Relaxed structures: Pd(001) on MgTiO3(0001) (ilmenite structure)

The metal film is strained to fit the substrate, and the learned potential PET-MAD placed it. DFT then relaxed the substrate's upper half and the film's two nearest planes, with the rest of the film rigid.

The interface (20 Mg, 60 O, 60 Pd and 20 Ti atoms), relaxed in r2SCAN+rVV10:
160
Lattice="7.5649 4.3676 0 -10.0866 8.7353 0 0 0 26.7732" pbc="T T F"
Mg 2.519 1.453 5.5
Mg -5.046 5.821 5.5
Mg -0.003 5.821 5.5
Mg 5.041 5.821 5.5
Mg -2.524 10.188 5.5
O 0.657 1.501 5.789
O -1.552 3.042 5.79
O 3.491 3.042 5.79
O -4.155 4.185 5.789
O 0.889 4.185 5.789
O 5.932 4.185 5.789
O -1.865 5.868 5.789
O 3.179 5.868 5.789
O -4.074 7.41 5.79
O 0.969 7.41 5.79
O -6.676 8.552 5.789
O -1.633 8.552 5.789
O -4.386 10.236 5.789
O 0.657 10.236 5.789
O -1.552 11.778 5.79
Ti -2.523 4.366 6.62
Ti 2.52 4.366 6.62
Ti 7.563 4.366 6.62
Ti -5.045 8.733 6.62
Ti -0.002 8.733 6.62
Ti -0.002 2.91 7.114
Ti 5.042 2.91 7.114
Ti -7.566 7.278 7.114
Ti -2.523 7.278 7.114
Ti 2.52 7.278 7.114
O -0.721 1.392 7.987
O -3.37 3.046 7.987
O 1.673 3.046 7.987
O -0.955 4.293 7.987
O 4.088 4.293 7.987
O -3.243 5.76 7.987
O 1.8 5.76 7.987
O -5.892 7.413 7.987
O -0.848 7.413 7.987
O -8.52 8.661 7.987
O -3.477 8.661 7.987
O 1.566 8.661 7.987
O -5.765 10.128 7.987
O -0.721 10.128 7.987
O -3.37 11.781 7.987
Mg 2.522 1.456 8.915
Mg -5.043 5.824 8.915
Mg 0 5.823 8.915
Mg 5.043 5.823 8.915
Mg -2.522 10.191 8.915
Mg -5.048 8.733 9.389
Mg 0.004 0.007 9.493
Mg -2.524 4.357 9.477
Mg 2.529 4.356 9.483
Mg -0.016 8.74 9.494
O 1.011 1.506 10.421
O 3.381 2.739 10.427
O -1.649 2.752 10.37
O 0.702 4.438 10.372
O 5.745 4.41 10.372
O -4.347 4.465 10.388
O -6.619 5.913 10.447
O -1.586 5.926 10.378
O 3.489 5.909 10.374
O 0.841 7.138 10.383
O -1.839 8.797 10.443
O -1.671 11.497 10.418
O -4.164 10.16 10.537
O -4.274 7.253 10.552
O -6.703 8.767 10.604
Ti 2.529 7.274 11.242
Ti 0.014 2.914 11.272
Ti 5.031 2.977 11.319
Ti -2.496 7.245 11.323
Ti -7.621 7.221 11.352
Ti 0.02 5.813 11.74
Ti 5.068 5.862 11.75
Ti 2.492 1.48 11.844
Ti -5.044 5.774 11.828
Ti -2.559 10.163 11.835
Mg -5.103 8.716 12.126
O -0.663 4.316 12.549
O 4.091 7.178 12.542
O -0.851 1.625 12.554
O 1.563 2.856 12.576
O 4.378 4.345 12.571
O -3.381 5.941 12.585
O 1.641 6.013 12.559
O -0.995 7.127 12.603
O 1.845 8.632 12.593
O -0.891 10.332 12.615
O -3.482 11.569 12.57
O -8.249 8.684 12.692
O -3.238 8.701 12.726
O -5.955 10.39 12.742
O -6.008 7.088 12.757
Mg 2.545 4.431 13.143
Mg 0 8.686 13.112
Mg -2.479 4.347 13.166
Mg 7.54 4.374 13.221
Pd -5.93 6.811 15.008
Pd -6.039 10.638 14.987
Pd -7.932 8.599 15.105
Pd -3.99 8.862 15.093
Pd -1.969 7.14 15.192
Pd 1.806 7.439 15.217
Pd 5.844 3.927 15.306
Pd -3.887 5.104 15.323
Pd -0.022 5.327 15.26
Pd 3.83 5.671 15.317
Pd -2.192 10.915 15.257
Pd 0.123 1.613 15.362
Pd -1.88 3.316 15.458
Pd 1.983 3.587 15.46
Pd -0.2 9.2 15.532
Pd -5.952 8.738 17.107
Pd -3.99 7.025 17.205
Pd -4.17 10.725 17.207
Pd 2.112 1.657 17.26
Pd 0.059 3.496 17.334
Pd 3.925 3.724 17.262
Pd -1.973 5.28 17.27
Pd 1.913 5.543 17.268
Pd 5.753 5.772 17.314
Pd -7.796 6.794 17.253
Pd -0.107 7.247 17.275
Pd 3.724 7.573 17.285
Pd -2.168 9.01 17.281
Pd 1.766 9.365 17.265
Pd -2.301 12.779 17.253
Pd 0.138 1.595 19.247
Pd -1.879 3.342 19.247
Pd 1.988 3.633 19.247
Pd 5.854 3.925 19.247
Pd -3.896 5.089 19.247
Pd -0.03 5.38 19.247
Pd 3.837 5.672 19.247
Pd -5.914 6.836 19.247
Pd -2.047 7.128 19.247
Pd 1.82 7.419 19.247
Pd -7.931 8.583 19.247
Pd -4.064 8.875 19.247
Pd -0.198 9.166 19.247
Pd -6.082 10.622 19.247
Pd -2.215 10.913 19.247
Pd 2.072 1.741 21.193
Pd 0.054 3.488 21.193
Pd 3.921 3.779 21.193
Pd -1.963 5.235 21.193
Pd 1.903 5.526 21.193
Pd 5.77 5.817 21.193
Pd -3.98 6.982 21.193
Pd -0.114 7.273 21.193
Pd 3.753 7.564 21.193
Pd -5.998 8.729 21.193
Pd -2.131 9.02 21.193
Pd 1.735 9.311 21.193
Pd -4.148 10.767 21.193
Pd -0.282 11.058 21.193
Pd -2.299 12.805 21.193

The substrate's slab alone (20 Mg, 60 O and 20 Ti atoms), relaxed in r2SCAN+rVV10:
100
Lattice="7.5649 4.3676 0 -10.0866 8.7353 0 0 0 26.7732" pbc="T T F"
Mg 2.519 1.453 5.5
Mg -5.046 5.821 5.5
Mg -0.003 5.821 5.5
Mg 5.041 5.821 5.5
Mg -2.524 10.188 5.5
O 0.657 1.501 5.789
O -1.552 3.042 5.79
O 3.491 3.042 5.79
O -4.155 4.185 5.789
O 0.889 4.185 5.789
O 5.932 4.185 5.789
O -1.865 5.868 5.789
O 3.179 5.868 5.789
O -4.074 7.41 5.79
O 0.969 7.41 5.79
O -6.676 8.552 5.789
O -1.633 8.552 5.789
O -4.386 10.236 5.789
O 0.657 10.236 5.789
O -1.552 11.778 5.79
Ti -2.523 4.366 6.62
Ti 2.52 4.366 6.62
Ti 7.563 4.366 6.62
Ti -5.045 8.733 6.62
Ti -0.002 8.733 6.62
Ti -0.002 2.91 7.114
Ti 5.042 2.91 7.114
Ti -7.566 7.278 7.114
Ti -2.523 7.278 7.114
Ti 2.52 7.278 7.114
O -0.721 1.392 7.987
O -3.37 3.046 7.987
O 1.673 3.046 7.987
O -0.955 4.293 7.987
O 4.088 4.293 7.987
O -3.243 5.76 7.987
O 1.8 5.76 7.987
O -5.892 7.413 7.987
O -0.848 7.413 7.987
O -8.52 8.661 7.987
O -3.477 8.661 7.987
O 1.566 8.661 7.987
O -5.765 10.128 7.987
O -0.721 10.128 7.987
O -3.37 11.781 7.987
Mg 2.522 1.456 8.915
Mg -5.043 5.824 8.915
Mg 0 5.823 8.915
Mg 5.043 5.823 8.915
Mg -2.522 10.191 8.915
Mg -5.045 8.733 9.385
Mg -2.52 4.368 9.471
Mg 2.522 4.37 9.472
Mg 7.561 4.367 9.48
Mg 0 8.734 9.474
O 0.966 1.526 10.411
O -1.671 2.778 10.412
O 3.361 2.779 10.407
O -4.323 4.444 10.412
O 0.716 4.428 10.406
O 5.755 4.427 10.41
O -6.609 5.892 10.406
O -1.567 5.901 10.41
O 3.48 5.907 10.404
O 0.853 7.139 10.406
O -1.799 8.798 10.408
O -1.682 11.497 10.405
O -4.237 7.232 10.49
O -6.755 8.788 10.484
O -4.147 10.183 10.491
Ti 0.005 2.911 11.286
Ti 5.018 2.927 11.316
Ti -7.572 7.252 11.307
Ti -2.497 7.287 11.314
Ti 2.523 7.283 11.282
Ti 2.512 1.464 11.806
Ti -5.05 5.813 11.812
Ti 0.011 5.818 11.774
Ti 5.044 5.831 11.774
Ti -2.517 10.191 11.805
Mg -5.042 8.735 12.191
O -0.893 1.64 12.608
O 1.542 2.793 12.622
O -0.652 4.321 12.607
O 4.373 4.329 12.612
O -3.399 5.984 12.599
O 1.641 5.996 12.603
O -6.023 7.133 12.602
O -0.959 7.146 12.612
O 4.074 7.148 12.607
O -8.251 8.686 12.594
O -3.162 8.688 12.607
O 1.852 8.671 12.619
O -5.943 10.388 12.601
O -0.875 10.363 12.62
O -3.486 11.535 12.597
Mg -0.008 0.01 12.949
Mg -2.51 4.361 12.914
Mg 2.521 4.368 12.969
Mg 0 8.73 12.968

The substrate's slab alone (20 Mg, 60 O and 20 Ti atoms), relaxed in r2SCAN+rVV10:
100
Lattice="7.5649 4.3676 0 -10.0866 8.7353 0 0 0 26.7732" pbc="T T F"
Mg 2.519 1.453 5.5
Mg -5.046 5.821 5.5
Mg -0.003 5.821 5.5
Mg 5.041 5.821 5.5
Mg -2.524 10.188 5.5
O 0.657 1.501 5.789
O -1.552 3.042 5.79
O 3.491 3.042 5.79
O -4.155 4.185 5.789
O 0.889 4.185 5.789
O 5.932 4.185 5.789
O -1.865 5.868 5.789
O 3.179 5.868 5.789
O -4.074 7.41 5.79
O 0.969 7.41 5.79
O -6.676 8.552 5.789
O -1.633 8.552 5.789
O -4.386 10.236 5.789
O 0.657 10.236 5.789
O -1.552 11.778 5.79
Ti -2.523 4.366 6.62
Ti 2.52 4.366 6.62
Ti 7.563 4.366 6.62
Ti -5.045 8.733 6.62
Ti -0.002 8.733 6.62
Ti -0.002 2.91 7.114
Ti 5.042 2.91 7.114
Ti -7.566 7.278 7.114
Ti -2.523 7.278 7.114
Ti 2.52 7.278 7.114
O -0.721 1.392 7.987
O -3.37 3.046 7.987
O 1.673 3.046 7.987
O -0.955 4.293 7.987
O 4.088 4.293 7.987
O -3.243 5.76 7.987
O 1.8 5.76 7.987
O -5.892 7.413 7.987
O -0.848 7.413 7.987
O -8.52 8.661 7.987
O -3.477 8.661 7.987
O 1.566 8.661 7.987
O -5.765 10.128 7.987
O -0.721 10.128 7.987
O -3.37 11.781 7.987
Mg 2.522 1.456 8.915
Mg -5.043 5.824 8.915
Mg 0 5.823 8.915
Mg 5.043 5.823 8.915
Mg -2.522 10.191 8.915
Mg -0.001 0 9.464
Mg -2.522 4.367 9.464
Mg 2.521 4.367 9.464
Mg -5.044 8.735 9.464
Mg -0.001 8.735 9.464
O 0.952 1.526 10.415
O -1.677 2.779 10.414
O 3.366 2.779 10.414
O -4.321 4.429 10.415
O 0.722 4.429 10.415
O 5.766 4.429 10.415
O -6.613 5.894 10.415
O -1.57 5.894 10.415
O 3.474 5.894 10.415
O -4.198 7.146 10.414
O 0.845 7.146 10.414
O -6.843 8.796 10.415
O -1.799 8.796 10.415
O -4.091 10.261 10.415
O -1.677 11.514 10.414
Ti -0.001 2.911 11.287
Ti 5.042 2.911 11.287
Ti -7.566 7.279 11.287
Ti -2.523 7.279 11.287
Ti 2.521 7.279 11.287
Ti 2.52 1.455 11.784
Ti -5.044 5.823 11.784
Ti -0.001 5.823 11.784
Ti 5.042 5.823 11.784
Ti -2.523 10.19 11.784
O -0.891 1.636 12.611
O 1.548 2.777 12.611
O -0.66 4.32 12.611
O 4.383 4.32 12.611
O -3.413 6.004 12.611
O 1.63 6.004 12.611
O -6.017 7.145 12.611
O -0.973 7.145 12.611
O 4.07 7.145 12.611
O -8.225 8.687 12.611
O -3.182 8.687 12.611
O 1.861 8.687 12.611
O -5.935 10.371 12.611
O -0.891 10.371 12.611
O -3.495 11.513 12.611
Mg -2.523 4.367 12.899
Mg 2.521 4.367 12.899
Mg 7.564 4.367 12.899
Mg -5.044 8.735 12.899
Mg -0.001 8.735 12.899

The strained film alone (60 Pd atoms), relaxed in r2SCAN+rVV10:
60
Lattice="7.5649 4.3676 0 -10.0866 8.7353 0 0 0 26.7732" pbc="T T F"
Pd 0.333 1.209 15.128
Pd -1.684 2.956 15.128
Pd 2.182 3.247 15.128
Pd 6.049 3.538 15.128
Pd -3.701 4.703 15.128
Pd 0.165 4.994 15.128
Pd 4.032 5.286 15.128
Pd -5.719 6.45 15.128
Pd -1.852 6.741 15.128
Pd 2.014 7.033 15.128
Pd -7.736 8.197 15.128
Pd -3.87 8.488 15.128
Pd -0.003 8.78 15.128
Pd -5.887 10.235 15.128
Pd -2.02 10.527 15.128
Pd 2.266 1.354 17.11
Pd 0.249 3.101 17.11
Pd 4.115 3.392 17.11
Pd -1.769 4.848 17.11
Pd 2.098 5.139 17.11
Pd 5.964 5.431 17.11
Pd -3.786 6.595 17.11
Pd 0.08 6.886 17.11
Pd 3.947 7.178 17.11
Pd -5.803 8.342 17.11
Pd -1.937 8.633 17.11
Pd 1.93 8.925 17.11
Pd -3.954 10.381 17.11
Pd -0.088 10.672 17.11
Pd -2.105 12.419 17.11
Pd 0.332 1.208 19.115
Pd -1.685 2.955 19.115
Pd 2.181 3.246 19.115
Pd 6.048 3.537 19.115
Pd -3.702 4.702 19.115
Pd 0.164 4.993 19.115
Pd 4.031 5.284 19.115
Pd -5.72 6.449 19.115
Pd -1.853 6.74 19.115
Pd 2.013 7.031 19.115
Pd -7.737 8.196 19.115
Pd -3.871 8.487 19.115
Pd -0.004 8.778 19.115
Pd -5.888 10.234 19.115
Pd -2.021 10.525 19.115
Pd 2.265 1.353 21.06
Pd 0.248 3.1 21.06
Pd 4.115 3.392 21.06
Pd -1.769 4.847 21.06
Pd 2.097 5.139 21.06
Pd 5.964 5.43 21.06
Pd -3.786 6.595 21.06
Pd 0.08 6.886 21.06
Pd 3.947 7.177 21.06
Pd -5.804 8.342 21.06
Pd -1.937 8.633 21.06
Pd 1.929 8.924 21.06
Pd -3.955 10.38 21.06
Pd -0.088 10.671 21.06
Pd -2.105 12.418 21.06
